Relaxed structures: AgCd2AlSe4

The Al and Ag atoms of AgCd2AlSe4 were arranged in different patterns on the sites that they share. All patterns used one cell of 16 atoms with 4 of these sites, and the atoms and the lattice relaxed.

AgCd2AlSe4 (Fmm2), relaxed in r2SCAN (VASP):
{"group": "Fmm2", "cell": {"a": 8.591, "b": 8.591, "c": 11.575}, "sites": [["Ag", "4a", 0, 0, 0.0001], ["Al", "4a", 0, 0, 0.4999], ["Cd", "8b", 0.25, 0.25, 0.25], ["Se", "8c", 0, 0.2309, 0.616], ["Se", "8d", 0.231, 0, 0.384]]}

AgCd2AlSe4 (started in Fmm2), relaxed in PBEsol (VASP) (doubtful: it relaxed to a cell whose proportions differ from the given one's by over 8%):
{"group": "I-42m", "cell": {"a": 6.002, "c": 11.596}, "sites": [["Ag", "2a", 0, 0, 0], ["Al", "2b", 0, 0, 0.5], ["Cd", "4d", 0, 0.5, 0.25], ["Se", "8i", 0.2349, 0.2349, 0.3841]]}

AgCd2AlSe4 (Amm2), relaxed in r2SCAN (VASP):
{"group": "Amm2", "cell": {"a": 4.194, "b": 8.56, "c": 12.085}, "sites": [["Ag", "2a", 0, 0, 0.9951], ["Al", "2a", 0, 0, 0.4952], ["Cd", "4e", 0.5, 0.2262, 0.2514], ["Se", "2b", 0.5, 0, 0.1159], ["Se", "2b", 0.5, 0, 0.6157], ["Se", "4d", 0, 0.2336, 0.3877]]}

AgCd2AlSe4 (Amm2), relaxed in PBEsol (VASP) (doubtful: it relaxed to a cell whose proportions differ from the given one's by over 8%):
{"group": "Amm2", "cell": {"a": 4.185, "b": 8.447, "c": 12.006}, "sites": [["Ag", "2a", 0, 0, 0.9985], ["Al", "2a", 0, 0, 0.4943], ["Cd", "4e", 0.5, 0.228, 0.2515], ["Se", "2b", 0.5, 0, 0.1151], ["Se", "2b", 0.5, 0, 0.6161], ["Se", "4d", 0, 0.2387, 0.3865]]}

AgCd2AlSe4 (Pmm2), relaxed in r2SCAN (VASP):
{"group": "Pmm2", "cell": {"a": 4.181, "b": 8.532, "c": 6.048}, "sites": [["Ag", "1b", 0, 0.5, 0.9923], ["Al", "1a", 0, 0, 0.022], ["Cd", "2h", 0.5, 0.2517, 0.4993], ["Se", "1c", 0.5, 0, 0.7906], ["Se", "1d", 0.5, 0.5, 0.7371], ["Se", "2g", 0, 0.2339, 0.2297]]}

AgCd2AlSe4 (Pmm2), relaxed in PBEsol (VASP) (doubtful: it relaxed to a cell whose proportions differ from the given one's by over 8%):
{"group": "Pmm2", "cell": {"a": 4.173, "b": 8.421, "c": 6.003}, "sites": [["Ag", "1b", 0, 0.5, 0.9878], ["Al", "1a", 0, 0, 0.0229], ["Cd", "2h", 0.5, 0.2509, 0.4989], ["Se", "1c", 0.5, 0, 0.7888], ["Se", "1d", 0.5, 0.5, 0.7416], ["Se", "2g", 0, 0.2392, 0.2306]]}
